Relaxed structures from a DFT study of SiHCH3 adsorbed on Si-terminated tetragonal WSi2(112)

They can include metastable forms and reference structures, such as a clean host or a free molecule. Learned potentials proposed many of the starting structures, and made any amorphous part.

A slab (CH4Si61W24), relaxed in rev-vdW-DF2 with the first 48 atoms held:
90
Lattice="12.8777 0 0 -3.2607 9.6582 0 0 0 25" pbc="T T F"
Si 3.079 3.092 6
Si 9.518 3.092 6
Si -0.154 6.311 6
Si 6.285 6.311 6
Si 3.051 9.531 6
Si 9.49 9.531 6
Si 5.51 2.3 6.67
Si 11.949 2.3 6.67
Si 2.276 5.519 6.67
Si 8.715 5.519 6.67
Si -0.957 8.739 6.67
Si 5.482 8.739 6.67
W 1.479 1.485 7.322
W 7.918 1.485 7.322
W 4.685 4.705 7.322
W 11.124 4.705 7.322
W 1.451 7.924 7.322
W 7.89 7.924 7.322
Si 3.887 0.671 7.973
Si 10.326 0.671 7.973
Si 0.654 3.89 7.973
Si 7.093 3.89 7.973
Si 3.86 7.109 7.973
Si 10.299 7.109 7.973
Si 3.085 3.098 8.643
Si 9.524 3.098 8.643
Si -0.148 6.317 8.643
Si 6.29 6.317 8.643
Si 3.057 9.537 8.643
Si 9.496 9.537 8.643
W 5.493 2.283 9.294
W 11.932 2.283 9.294
W 2.26 5.503 9.294
W 8.699 5.503 9.294
W -0.973 8.722 9.294
W 5.465 8.722 9.294
Si 1.462 1.468 9.946
Si 7.901 1.468 9.946
Si 4.668 4.688 9.946
Si 11.107 4.688 9.946
Si 1.435 7.907 9.946
Si 7.874 7.907 9.946
Si 3.893 0.676 10.616
Si 10.332 0.676 10.616
Si 0.66 3.896 10.616
Si 7.099 3.896 10.616
Si 3.866 7.115 10.616
Si 10.304 7.115 10.616
W 3.075 3.086 11.273
W 9.516 3.087 11.267
W -0.159 6.307 11.274
W 6.28 6.315 11.275
W 3.052 9.525 11.276
W 9.49 9.529 11.279
Si 5.512 2.294 11.88
Si 11.93 2.3 11.893
Si 2.266 5.515 11.875
Si 8.707 5.524 11.881
Si -0.965 8.735 11.883
Si 5.486 8.744 11.917
Si 1.491 1.461 12.719
Si 7.908 1.44 12.779
Si 4.669 4.665 12.755
Si 11.12 4.673 12.751
Si 1.436 7.887 12.757
Si 7.86 7.899 12.773
W 3.92 0.705 13.183
W 10.371 0.719 13.227
W 0.696 3.937 13.183
W 7.124 3.921 13.178
W 3.872 7.132 13.169
W 10.325 7.143 13.185
Si 3.094 3.045 13.891
Si 9.534 3.051 13.861
Si 6.299 6.239 13.878
Si -0.154 6.257 13.892
Si 3.061 9.486 13.893
Si 9.498 9.458 13.892
Si -0.57 2.136 14.376
Si 5.717 2.217 14.389
Si 2.51 5.421 14.372
Si 8.981 5.384 14.39
Si -0.691 8.614 14.384
Si 5.622 8.482 14.496
Si 10.029 0.309 15.793
H 8.142 1.813 16.433
H 7.867 9.29 16.562
C 9.055 1.452 16.931
H 9.666 2.325 17.207
H 8.77 0.924 17.853

A slab (CH4Si61W24), relaxed in rev-vdW-DF2 with the first 48 atoms held:
90
Lattice="12.8777 0 0 -3.2607 9.6582 0 0 0 25" pbc="T T F"
Si 3.079 3.092 6
Si 9.518 3.092 6
Si -0.154 6.311 6
Si 6.285 6.311 6
Si 3.051 9.531 6
Si 9.49 9.531 6
Si 5.51 2.3 6.67
Si 11.949 2.3 6.67
Si 2.276 5.519 6.67
Si 8.715 5.519 6.67
Si -0.957 8.739 6.67
Si 5.482 8.739 6.67
W 1.479 1.485 7.322
W 7.918 1.485 7.322
W 4.685 4.705 7.322
W 11.124 4.705 7.322
W 1.451 7.924 7.322
W 7.89 7.924 7.322
Si 3.887 0.671 7.973
Si 10.326 0.671 7.973
Si 0.654 3.89 7.973
Si 7.093 3.89 7.973
Si 3.86 7.109 7.973
Si 10.299 7.109 7.973
Si 3.085 3.098 8.643
Si 9.524 3.098 8.643
Si -0.148 6.317 8.643
Si 6.29 6.317 8.643
Si 3.057 9.537 8.643
Si 9.496 9.537 8.643
W 5.493 2.283 9.294
W 11.932 2.283 9.294
W 2.26 5.503 9.294
W 8.699 5.503 9.294
W -0.973 8.722 9.294
W 5.465 8.722 9.294
Si 1.462 1.468 9.946
Si 7.901 1.468 9.946
Si 4.668 4.688 9.946
Si 11.107 4.688 9.946
Si 1.435 7.907 9.946
Si 7.874 7.907 9.946
Si 3.893 0.676 10.616
Si 10.332 0.676 10.616
Si 0.66 3.896 10.616
Si 7.099 3.896 10.616
Si 3.866 7.115 10.616
Si 10.304 7.115 10.616
W 3.081 3.086 11.273
W 9.516 3.09 11.28
W -0.157 6.305 11.272
W 6.282 6.306 11.268
W 3.048 9.535 11.279
W 9.485 9.527 11.273
Si 5.513 2.303 11.918
Si 11.942 2.295 11.883
Si 2.277 5.514 11.88
Si 8.696 5.521 11.884
Si -0.968 8.735 11.873
Si 5.475 8.742 11.883
Si 11.134 4.679 12.724
Si 1.461 1.448 12.758
Si 7.889 1.461 12.777
Si 4.675 4.66 12.768
Si 1.437 7.882 12.756
Si 7.886 7.893 12.753
W 3.898 0.692 13.166
W 10.353 0.704 13.184
W 0.688 3.924 13.183
W 7.136 3.942 13.232
W 3.893 7.138 13.182
W 10.34 7.157 13.18
Si 3.088 3.038 13.888
Si 9.531 3.025 13.887
Si -0.137 6.263 13.892
Si 6.299 6.269 13.869
Si 3.065 9.452 13.883
Si 9.493 9.48 13.891
Si -0.676 2.184 14.388
Si 2.508 5.416 14.387
Si 9.064 5.374 14.357
Si -0.72 8.638 14.371
Si 5.749 8.606 14.396
Si 5.648 2.028 14.496
Si 6.644 3.611 15.789
H 5.644 4.513 16.451
H 8.514 2.193 16.652
C 7.912 3.02 17.058
H 8.596 3.835 17.343
H 7.396 2.671 17.964

A slab (CH4Si61W24), relaxed in rev-vdW-DF2 with the first 48 atoms held:
90
Lattice="12.8777 0 0 -3.2607 9.6582 0 0 0 25" pbc="T T F"
Si 3.079 3.092 6
Si 9.518 3.092 6
Si -0.154 6.311 6
Si 6.285 6.311 6
Si 3.051 9.531 6
Si 9.49 9.531 6
Si 5.51 2.3 6.67
Si 11.949 2.3 6.67
Si 2.276 5.519 6.67
Si 8.715 5.519 6.67
Si -0.957 8.739 6.67
Si 5.482 8.739 6.67
W 1.479 1.485 7.322
W 7.918 1.485 7.322
W 4.685 4.705 7.322
W 11.124 4.705 7.322
W 1.451 7.924 7.322
W 7.89 7.924 7.322
Si 3.887 0.671 7.973
Si 10.326 0.671 7.973
Si 0.654 3.89 7.973
Si 7.093 3.89 7.973
Si 3.86 7.109 7.973
Si 10.299 7.109 7.973
Si 3.085 3.098 8.643
Si 9.524 3.098 8.643
Si -0.148 6.317 8.643
Si 6.29 6.317 8.643
Si 3.057 9.537 8.643
Si 9.496 9.537 8.643
W 5.493 2.283 9.294
W 11.932 2.283 9.294
W 2.26 5.503 9.294
W 8.699 5.503 9.294
W -0.973 8.722 9.294
W 5.465 8.722 9.294
Si 1.462 1.468 9.946
Si 7.901 1.468 9.946
Si 4.668 4.688 9.946
Si 11.107 4.688 9.946
Si 1.435 7.907 9.946
Si 7.874 7.907 9.946
Si 3.893 0.676 10.616
Si 10.332 0.676 10.616
Si 0.66 3.896 10.616
Si 7.099 3.896 10.616
Si 3.866 7.115 10.616
Si 10.304 7.115 10.616
W 3.088 3.088 11.286
W 9.508 3.092 11.273
W -0.14 6.322 11.333
W 6.287 6.304 11.265
W 3.047 9.532 11.271
W 9.482 9.531 11.267
Si 5.502 2.289 11.882
Si 11.935 2.296 11.883
Si 2.261 5.52 11.93
Si 8.709 5.511 11.881
Si -0.956 8.731 11.882
Si 5.48 8.74 11.873
Si 1.428 1.466 12.74
Si 7.899 1.458 12.748
Si 4.694 4.685 12.699
Si 1.456 7.923 12.735
Si 7.86 7.897 12.75
Si 11.079 4.673 12.757
W 3.915 0.703 13.188
W 10.352 0.704 13.188
W 0.665 3.892 13.15
W 7.115 3.921 13.185
W 3.912 7.135 13.161
W 10.319 7.146 13.177
Si 3.042 3.038 13.89
Si 9.49 3.094 13.892
Si -0.267 6.248 13.946
Si 6.272 6.292 13.88
Si 3.052 9.485 13.879
Si 9.43 9.541 13.878
Si 5.675 2.232 14.39
Si 11.924 2.452 14.4
Si 8.716 5.624 14.397
Si 5.555 8.746 14.373
Si -1.101 8.982 14.367
Si 2.602 5.35 14.459
Si 1.02 6.179 15.944
H 1.93 8.459 16.429
H 0.29 5.149 16.753
C 1.36 7.704 16.991
H 0.417 8.161 17.328
H 1.942 7.412 17.879

A slab (CH4Si61W24), relaxed in rev-vdW-DF2 with the first 48 atoms held:
90
Lattice="12.8777 0 0 -3.2607 9.6582 0 0 0 25" pbc="T T F"
Si 3.079 3.092 6
Si 9.518 3.092 6
Si -0.154 6.311 6
Si 6.285 6.311 6
Si 3.051 9.531 6
Si 9.49 9.531 6
Si 5.51 2.3 6.67
Si 11.949 2.3 6.67
Si 2.276 5.519 6.67
Si 8.715 5.519 6.67
Si -0.957 8.739 6.67
Si 5.482 8.739 6.67
W 1.479 1.485 7.322
W 7.918 1.485 7.322
W 4.685 4.705 7.322
W 11.124 4.705 7.322
W 1.451 7.924 7.322
W 7.89 7.924 7.322
Si 3.887 0.671 7.973
Si 10.326 0.671 7.973
Si 0.654 3.89 7.973
Si 7.093 3.89 7.973
Si 3.86 7.109 7.973
Si 10.299 7.109 7.973
Si 3.085 3.098 8.643
Si 9.524 3.098 8.643
Si -0.148 6.317 8.643
Si 6.29 6.317 8.643
Si 3.057 9.537 8.643
Si 9.496 9.537 8.643
W 5.493 2.283 9.294
W 11.932 2.283 9.294
W 2.26 5.503 9.294
W 8.699 5.503 9.294
W -0.973 8.722 9.294
W 5.465 8.722 9.294
Si 1.462 1.468 9.946
Si 7.901 1.468 9.946
Si 4.668 4.688 9.946
Si 11.107 4.688 9.946
Si 1.435 7.907 9.946
Si 7.874 7.907 9.946
Si 3.893 0.676 10.616
Si 10.332 0.676 10.616
Si 0.66 3.896 10.616
Si 7.099 3.896 10.616
Si 3.866 7.115 10.616
Si 10.304 7.115 10.616
W 3.078 3.095 11.275
W 9.515 3.09 11.271
W -0.161 6.309 11.27
W 6.28 6.312 11.271
W 3.053 9.52 11.265
W 9.492 9.526 11.266
Si 5.506 2.297 11.881
Si 11.947 2.299 11.879
Si 2.263 5.525 11.863
Si 8.709 5.51 11.879
Si -0.964 8.738 11.88
Si 5.467 8.728 11.948
Si 7.901 7.921 12.686
Si 7.914 1.448 12.757
Si 1.456 1.452 12.774
Si 4.679 4.673 12.769
Si 11.102 4.667 12.761
Si 1.424 7.896 12.768
W 3.913 0.703 13.174
W 10.367 0.698 13.179
W 0.671 3.92 13.18
W 7.127 3.922 13.185
W 3.875 7.143 13.242
W 10.317 7.141 13.18
Si 3.098 3.038 13.892
Si 9.516 3.028 13.892
Si -0.162 6.287 13.883
Si 6.3 6.277 13.851
Si 3.043 9.498 13.86
Si 9.493 9.488 13.888
Si 2.434 5.397 14.329
Si 5.739 2.195 14.394
Si 12.103 2.231 14.373
Si 8.944 5.407 14.383
Si -0.793 8.686 14.393
Si 5.881 8.594 14.585
Si 4.229 7.513 15.833
H 5.506 5.449 16.533
H 3.257 8.383 16.583
C 4.805 6.148 17.012
H 3.935 5.57 17.362
H 5.292 6.593 17.892

A slab (CH4Si61W24), relaxed in rev-vdW-DF2 with the first 48 atoms held:
90
Lattice="12.8777 0 0 -3.2607 9.6582 0 0 0 25" pbc="T T F"
Si 3.079 3.092 6
Si 9.518 3.092 6
Si -0.154 6.311 6
Si 6.285 6.311 6
Si 3.051 9.531 6
Si 9.49 9.531 6
Si 5.51 2.3 6.67
Si 11.949 2.3 6.67
Si 2.276 5.519 6.67
Si 8.715 5.519 6.67
Si -0.957 8.739 6.67
Si 5.482 8.739 6.67
W 1.479 1.485 7.322
W 7.918 1.485 7.322
W 4.685 4.705 7.322
W 11.124 4.705 7.322
W 1.451 7.924 7.322
W 7.89 7.924 7.322
Si 3.887 0.671 7.973
Si 10.326 0.671 7.973
Si 0.654 3.89 7.973
Si 7.093 3.89 7.973
Si 3.86 7.109 7.973
Si 10.299 7.109 7.973
Si 3.085 3.098 8.643
Si 9.524 3.098 8.643
Si -0.148 6.317 8.643
Si 6.29 6.317 8.643
Si 3.057 9.537 8.643
Si 9.496 9.537 8.643
W 5.493 2.283 9.294
W 11.932 2.283 9.294
W 2.26 5.503 9.294
W 8.699 5.503 9.294
W -0.973 8.722 9.294
W 5.465 8.722 9.294
Si 1.462 1.468 9.946
Si 7.901 1.468 9.946
Si 4.668 4.688 9.946
Si 11.107 4.688 9.946
Si 1.435 7.907 9.946
Si 7.874 7.907 9.946
Si 3.893 0.676 10.616
Si 10.332 0.676 10.616
Si 0.66 3.896 10.616
Si 7.099 3.896 10.616
Si 3.866 7.115 10.616
Si 10.304 7.115 10.616
W 3.088 3.088 11.286
W 9.508 3.092 11.273
W -0.14 6.322 11.333
W 6.287 6.304 11.265
W 3.047 9.532 11.271
W 9.482 9.53 11.267
Si 5.503 2.29 11.881
Si 11.935 2.295 11.883
Si 2.261 5.521 11.93
Si 8.71 5.511 11.881
Si -0.955 8.731 11.882
Si 5.48 8.74 11.873
Si 1.428 1.467 12.739
Si 7.898 1.459 12.748
Si 4.694 4.685 12.698
Si 1.456 7.924 12.735
Si 7.86 7.898 12.749
Si 11.078 4.673 12.758
W 3.915 0.703 13.188
W 10.352 0.703 13.188
W 0.666 3.892 13.15
W 7.115 3.921 13.185
W 3.912 7.135 13.161
W 10.319 7.146 13.177
Si 3.042 3.039 13.89
Si 9.487 3.095 13.892
Si -0.268 6.247 13.947
Si 6.268 6.295 13.88
Si 3.05 9.487 13.879
Si 9.429 9.541 13.878
Si 5.668 2.238 14.39
Si 11.915 2.461 14.399
Si 8.7 5.642 14.396
Si 5.541 8.759 14.373
Si -1.104 8.985 14.366
Si 2.599 5.351 14.459
Si 1.016 6.176 15.947
H 1.928 8.451 16.432
H 0.284 5.141 16.749
C 1.351 7.702 16.993
H 0.405 8.164 17.317
H 1.923 7.412 17.889
